Relaxed structures from a DFT study of the reaction PH3(g) → PH2* + H* (dissociative adsorption) at the two atoms of one dimer (bare Si and bare Si) on clean Si0.25Ge0.75(001)-2×1, strained to the lattice of Si (−3.0%)

They can include metastable forms and reference structures, such as a clean host or a free molecule. Learned potentials proposed many of the starting structures, and made any amorphous part.

A slab (Ge83H35PSi29), relaxed in r2SCAN+rVV10 with the first 64 atoms held:
148
Lattice="15.3748 0 0 0 15.3748 0 0 0 25" pbc="T T F"
H 1.922 0.773 6
H 5.766 0.773 6
H 9.609 0.773 6
H 13.453 0.773 6
H 1.922 3.07 6
H 5.766 3.07 6
H 9.609 3.07 6
H 13.453 3.07 6
H 1.922 4.617 6
H 9.609 4.617 6
H 13.453 4.617 6
H 5.766 4.654 6.033
H 1.922 6.914 6
H 5.766 6.877 6.033
H 9.609 6.914 6
H 13.453 6.914 6
H 1.922 8.461 6
H 5.766 8.461 6
H 9.609 8.461 6
H 13.453 8.498 6.033
H 13.453 10.72 6.033
H 1.922 10.758 6
H 5.766 10.758 6
H 9.609 10.758 6
H 1.922 12.342 6.033
H 5.766 12.342 6.033
H 9.609 12.305 6
H 13.453 12.305 6
H 1.922 14.564 6.033
H 5.766 14.564 6.033
H 9.609 14.601 6
H 13.453 14.601 6
Ge 1.922 1.922 7.026
Ge 5.766 1.922 7.026
Ge 9.609 1.922 7.026
Ge 13.453 1.922 7.026
Ge 1.922 5.766 7.026
Si 5.766 5.766 7.026
Ge 9.609 5.766 7.026
Ge 13.453 5.766 7.026
Ge 1.922 9.609 7.026
Ge 5.766 9.609 7.026
Ge 9.609 9.609 7.026
Si 13.453 9.609 7.026
Si 1.922 13.453 7.026
Si 5.766 13.453 7.026
Ge 9.609 13.453 7.026
Ge 13.453 13.453 7.026
Ge 0 1.922 8.456
Ge 3.844 1.922 8.456
Si 7.687 1.922 8.456
Ge 11.531 1.922 8.456
Ge 0 5.766 8.456
Si 3.844 5.766 8.456
Ge 7.687 5.766 8.456
Ge 11.531 5.766 8.456
Ge 0 9.609 8.456
Ge 3.844 9.609 8.456
Ge 7.687 9.609 8.456
Si 11.531 9.609 8.456
Ge 0 13.453 8.456
Ge 3.844 13.453 8.456
Si 7.687 13.453 8.456
Ge 11.531 13.453 8.456
Si 7.665 0.002 9.794
Si 11.561 11.507 9.817
Ge 3.865 0.001 9.907
Ge 11.609 0 9.913
Si 15.351 0.002 9.87
Ge 7.618 3.817 9.878
Ge 11.54 3.84 9.904
Ge 15.293 3.847 9.903
Ge 3.858 3.877 9.869
Ge 0.023 7.686 9.908
Ge 3.873 7.658 9.883
Ge 7.689 7.684 9.898
Ge 11.597 7.709 9.873
Ge 3.83 11.53 9.899
Si 15.353 11.529 9.866
Ge 7.655 11.559 9.878
Ge 1.892 3.867 11.238
Si 1.873 11.508 11.209
Ge 9.657 11.517 11.21
Ge 9.573 15.327 11.189
Si 1.889 15.361 11.188
Ge 9.567 3.817 11.255
Si 1.957 7.722 11.252
Ge 9.656 7.7 11.269
Ge 13.431 11.53 11.309
Ge 5.832 0.005 11.353
Si 13.521 0.025 11.363
Ge 5.731 3.854 11.417
Ge 5.789 7.684 11.392
Ge 13.491 7.682 11.402
Ge 5.744 11.553 11.393
Ge 13.409 3.821 11.45
Ge 1.906 1.883 12.595
Si 1.923 9.629 12.567
Si 9.628 9.628 12.611
Ge 1.93 13.443 12.579
Si 9.585 13.433 12.583
Ge 9.567 1.86 12.657
Ge 9.631 5.74 12.673
Ge 1.917 5.817 12.666
Si 13.442 1.868 12.827
Ge 13.448 13.477 12.794
Ge 5.73 1.912 12.878
Ge 5.796 5.784 12.907
Ge 13.48 5.773 12.925
Ge 5.782 9.617 12.854
Ge 13.436 9.63 12.854
Ge 5.786 13.478 12.884
Si 7.823 13.362 14.14
Ge 11.414 13.623 14.144
Si 3.716 1.79 14.165
Ge 11.476 1.787 14.196
Ge 0.021 2.028 14.192
Ge 3.737 9.532 14.157
Ge 11.414 9.475 14.22
Ge 0.116 9.675 14.161
Ge 7.83 9.743 14.16
Ge 0.061 13.279 14.209
Si 3.765 13.65 14.163
Ge 7.707 2.028 14.317
Si 0.09 5.633 14.261
Ge 7.81 5.685 14.275
Ge 3.794 5.919 14.288
Ge 11.477 5.96 14.311
Ge 2.862 3.829 15.024
Si 0.981 7.632 14.954
Ge 2.881 11.623 14.991
Ge 10.498 11.568 14.999
Ge 0.974 15.352 15.027
Si 8.68 15.367 14.958
Ge 10.598 3.859 15.069
Si 8.59 7.735 15.227
Si 8.2 11.6 15.696
Ge 3.355 0.025 15.813
Ge 0.497 3.832 15.855
Ge 8.239 3.854 15.937
Si 10.933 7.748 15.853
Ge 3.235 7.766 15.867
Ge 0.541 11.474 15.87
Ge 10.954 15.371 15.864
H 6.07 7.857 17.143
P 7.481 7.828 17.228
H 7.755 8.945 18.039
H 7.701 6.755 18.113

A slab (Ge83H35PSi29), relaxed in r2SCAN+rVV10 with the first 64 atoms held:
148
Lattice="15.3748 0 0 0 15.3748 0 0 0 25" pbc="T T F"
H 1.922 0.773 6
H 5.766 0.773 6
H 9.609 0.773 6
H 13.453 0.773 6
H 1.922 3.07 6
H 5.766 3.07 6
H 9.609 3.07 6
H 13.453 3.07 6
H 1.922 4.617 6
H 9.609 4.617 6
H 13.453 4.617 6
H 5.766 4.654 6.033
H 1.922 6.914 6
H 5.766 6.877 6.033
H 9.609 6.914 6
H 13.453 6.914 6
H 1.922 8.461 6
H 5.766 8.461 6
H 9.609 8.461 6
H 13.453 8.498 6.033
H 13.453 10.72 6.033
H 1.922 10.758 6
H 5.766 10.758 6
H 9.609 10.758 6
H 1.922 12.342 6.033
H 5.766 12.342 6.033
H 9.609 12.305 6
H 13.453 12.305 6
H 1.922 14.564 6.033
H 5.766 14.564 6.033
H 9.609 14.601 6
H 13.453 14.601 6
Ge 1.922 1.922 7.026
Ge 5.766 1.922 7.026
Ge 9.609 1.922 7.026
Ge 13.453 1.922 7.026
Ge 1.922 5.766 7.026
Si 5.766 5.766 7.026
Ge 9.609 5.766 7.026
Ge 13.453 5.766 7.026
Ge 1.922 9.609 7.026
Ge 5.766 9.609 7.026
Ge 9.609 9.609 7.026
Si 13.453 9.609 7.026
Si 1.922 13.453 7.026
Si 5.766 13.453 7.026
Ge 9.609 13.453 7.026
Ge 13.453 13.453 7.026
Ge 0 1.922 8.456
Ge 3.844 1.922 8.456
Si 7.687 1.922 8.456
Ge 11.531 1.922 8.456
Ge 0 5.766 8.456
Si 3.844 5.766 8.456
Ge 7.687 5.766 8.456
Ge 11.531 5.766 8.456
Ge 0 9.609 8.456
Ge 3.844 9.609 8.456
Ge 7.687 9.609 8.456
Si 11.531 9.609 8.456
Ge 0 13.453 8.456
Ge 3.844 13.453 8.456
Si 7.687 13.453 8.456
Ge 11.531 13.453 8.456
Si 7.663 0.002 9.794
Si 11.56 11.506 9.816
Ge 3.865 0.001 9.908
Ge 11.607 0 9.913
Si 15.351 0.002 9.869
Ge 7.618 3.817 9.878
Ge 11.539 3.84 9.904
Ge 15.293 3.847 9.902
Ge 3.859 3.878 9.87
Ge 0.024 7.686 9.908
Ge 3.875 7.658 9.884
Ge 7.688 7.684 9.898
Ge 11.597 7.709 9.872
Ge 3.832 11.53 9.9
Si 15.353 11.529 9.865
Ge 7.655 11.559 9.879
Ge 1.892 3.869 11.236
Si 1.873 11.509 11.207
Ge 9.657 11.516 11.212
Ge 9.571 15.326 11.188
Si 1.888 15.363 11.187
Ge 9.567 3.815 11.257
Si 1.958 7.724 11.252
Ge 9.655 7.698 11.268
Ge 13.431 11.529 11.307
Ge 5.832 0.005 11.356
Si 13.52 0.025 11.361
Ge 13.409 3.82 11.449
Ge 5.731 3.855 11.418
Ge 5.789 7.685 11.394
Ge 13.492 7.682 11.4
Ge 5.745 11.554 11.396
Ge 1.905 1.885 12.593
Si 1.924 9.632 12.567
Si 9.63 9.625 12.611
Ge 1.922 13.444 12.577
Si 9.584 13.433 12.584
Ge 9.567 1.857 12.659
Ge 9.632 5.74 12.673
Ge 1.916 5.818 12.666
Si 13.442 1.867 12.824
Ge 13.439 9.629 12.85
Ge 13.446 13.476 12.79
Ge 5.73 1.913 12.882
Ge 5.797 5.784 12.91
Ge 13.481 5.772 12.922
Ge 5.784 9.619 12.858
Ge 5.786 13.478 12.889
Si 7.826 13.358 14.146
Ge 11.415 13.623 14.141
Si 3.713 1.795 14.165
Ge 11.478 1.783 14.195
Ge 0.02 2.028 14.189
Ge 3.737 9.537 14.158
Ge 11.417 9.472 14.216
Ge 0.117 9.675 14.159
Ge 7.834 9.741 14.163
Ge 0.055 13.277 14.209
Si 3.756 13.657 14.158
Ge 7.709 2.026 14.322
Si 0.089 5.632 14.261
Ge 7.813 5.682 14.277
Ge 3.793 5.923 14.289
Ge 11.48 5.959 14.308
Ge 2.854 3.833 15.022
Si 0.98 7.63 14.952
Ge 2.878 11.628 14.99
Ge 10.508 11.565 14.999
Ge 0.967 15.35 15.025
Si 8.684 15.364 14.961
Ge 10.606 3.857 15.066
Si 8.596 7.733 15.227
Si 8.211 11.596 15.7
Ge 3.346 0.028 15.81
Ge 0.491 3.831 15.854
Ge 8.252 3.854 15.94
Si 10.94 7.747 15.853
Ge 3.232 7.77 15.868
Ge 0.536 11.473 15.871
Ge 10.96 15.368 15.865
H 6.074 7.842 17.135
P 7.484 7.825 17.226
H 7.745 8.95 18.03
H 7.708 6.761 18.122

A slab (Ge83H35PSi29), relaxed in r2SCAN+rVV10 with the first 64 atoms held:
148
Lattice="15.3748 0 0 0 15.3748 0 0 0 25" pbc="T T F"
H 1.922 0.773 6
H 5.766 0.773 6
H 9.609 0.773 6
H 13.453 0.773 6
H 1.922 3.07 6
H 5.766 3.07 6
H 9.609 3.07 6
H 13.453 3.07 6
H 1.922 4.617 6
H 9.609 4.617 6
H 13.453 4.617 6
H 5.766 4.654 6.033
H 1.922 6.914 6
H 5.766 6.877 6.033
H 9.609 6.914 6
H 13.453 6.914 6
H 1.922 8.461 6
H 5.766 8.461 6
H 9.609 8.461 6
H 13.453 8.498 6.033
H 13.453 10.72 6.033
H 1.922 10.758 6
H 5.766 10.758 6
H 9.609 10.758 6
H 1.922 12.342 6.033
H 5.766 12.342 6.033
H 9.609 12.305 6
H 13.453 12.305 6
H 1.922 14.564 6.033
H 5.766 14.564 6.033
H 9.609 14.601 6
H 13.453 14.601 6
Ge 1.922 1.922 7.026
Ge 5.766 1.922 7.026
Ge 9.609 1.922 7.026
Ge 13.453 1.922 7.026
Ge 1.922 5.766 7.026
Si 5.766 5.766 7.026
Ge 9.609 5.766 7.026
Ge 13.453 5.766 7.026
Ge 1.922 9.609 7.026
Ge 5.766 9.609 7.026
Ge 9.609 9.609 7.026
Si 13.453 9.609 7.026
Si 1.922 13.453 7.026
Si 5.766 13.453 7.026
Ge 9.609 13.453 7.026
Ge 13.453 13.453 7.026
Ge 0 1.922 8.456
Ge 3.844 1.922 8.456
Si 7.687 1.922 8.456
Ge 11.531 1.922 8.456
Ge 0 5.766 8.456
Si 3.844 5.766 8.456
Ge 7.687 5.766 8.456
Ge 11.531 5.766 8.456
Ge 0 9.609 8.456
Ge 3.844 9.609 8.456
Ge 7.687 9.609 8.456
Si 11.531 9.609 8.456
Ge 0 13.453 8.456
Ge 3.844 13.453 8.456
Si 7.687 13.453 8.456
Ge 11.531 13.453 8.456
Si 7.661 0.003 9.794
Si 11.556 11.505 9.815
Ge 3.867 0.001 9.909
Ge 11.604 0 9.914
Si 15.352 0.003 9.869
Ge 7.613 3.817 9.877
Ge 11.534 3.843 9.906
Ge 15.295 3.846 9.901
Ge 3.861 3.877 9.87
Ge 0.027 7.686 9.908
Ge 3.879 7.658 9.887
Ge 7.685 7.681 9.898
Ge 11.591 7.71 9.879
Ge 3.834 11.529 9.901
Si 15.357 11.53 9.861
Ge 7.648 11.56 9.873
Ge 1.894 3.863 11.236
Si 1.875 11.505 11.205
Ge 9.646 11.52 11.201
Ge 9.566 15.328 11.189
Si 1.889 15.362 11.187
Ge 9.557 3.823 11.258
Si 1.961 7.721 11.254
Ge 9.644 7.703 11.278
Ge 13.436 11.535 11.297
Si 13.521 0.027 11.357
Ge 13.41 3.818 11.444
Ge 5.731 3.851 11.423
Ge 5.795 7.685 11.403
Ge 13.493 7.682 11.399
Ge 5.746 11.549 11.399
Ge 5.834 15.372 11.357
Ge 1.911 1.882 12.598
Si 1.934 9.631 12.57
Si 9.613 9.632 12.609
Ge 1.931 13.441 12.572
Si 9.583 13.434 12.574
Ge 9.569 1.865 12.654
Ge 9.633 5.747 12.695
Ge 1.931 5.812 12.662
Si 13.45 1.869 12.823
Ge 13.46 9.637 12.837
Ge 13.453 13.478 12.783
Ge 5.737 1.906 12.882
Ge 5.806 5.78 12.917
Ge 13.505 5.768 12.916
Ge 5.805 9.618 12.87
Ge 5.804 13.471 12.893
Ge 11.403 13.614 14.096
Si 3.722 1.786 14.169
Ge 11.484 1.789 14.187
Ge 0.023 2.039 14.194
Ge 3.748 9.52 14.163
Ge 11.412 9.527 14.151
Ge 0.122 9.678 14.16
Ge 7.829 9.779 14.224
Ge 0.062 13.292 14.197
Si 7.843 13.329 14.155
Si 3.764 13.651 14.153
Ge 7.719 2.015 14.319
Si 0.105 5.637 14.256
Ge 7.788 5.667 14.345
Ge 3.799 5.92 14.293
Ge 11.512 5.927 14.31
Si 0.995 7.636 14.944
Si 8.691 15.346 14.94
Ge 2.868 3.826 15.026
Si 8.737 7.727 14.983
Ge 2.9 11.617 14.99
Ge 0.973 15.363 15.025
Ge 10.608 3.846 15.093
Ge 10.638 11.585 15.2
Si 10.945 7.773 15.749
Ge 3.354 0.019 15.811
Ge 0.554 11.486 15.85
Si 8.227 11.614 15.788
Ge 10.966 15.356 15.827
Ge 0.502 3.841 15.857
Ge 3.239 7.762 15.882
Ge 8.245 3.82 15.975
H 13.246 11.548 17.145
P 11.838 11.595 17.263
H 11.587 10.526 18.144
H 11.658 12.708 18.105
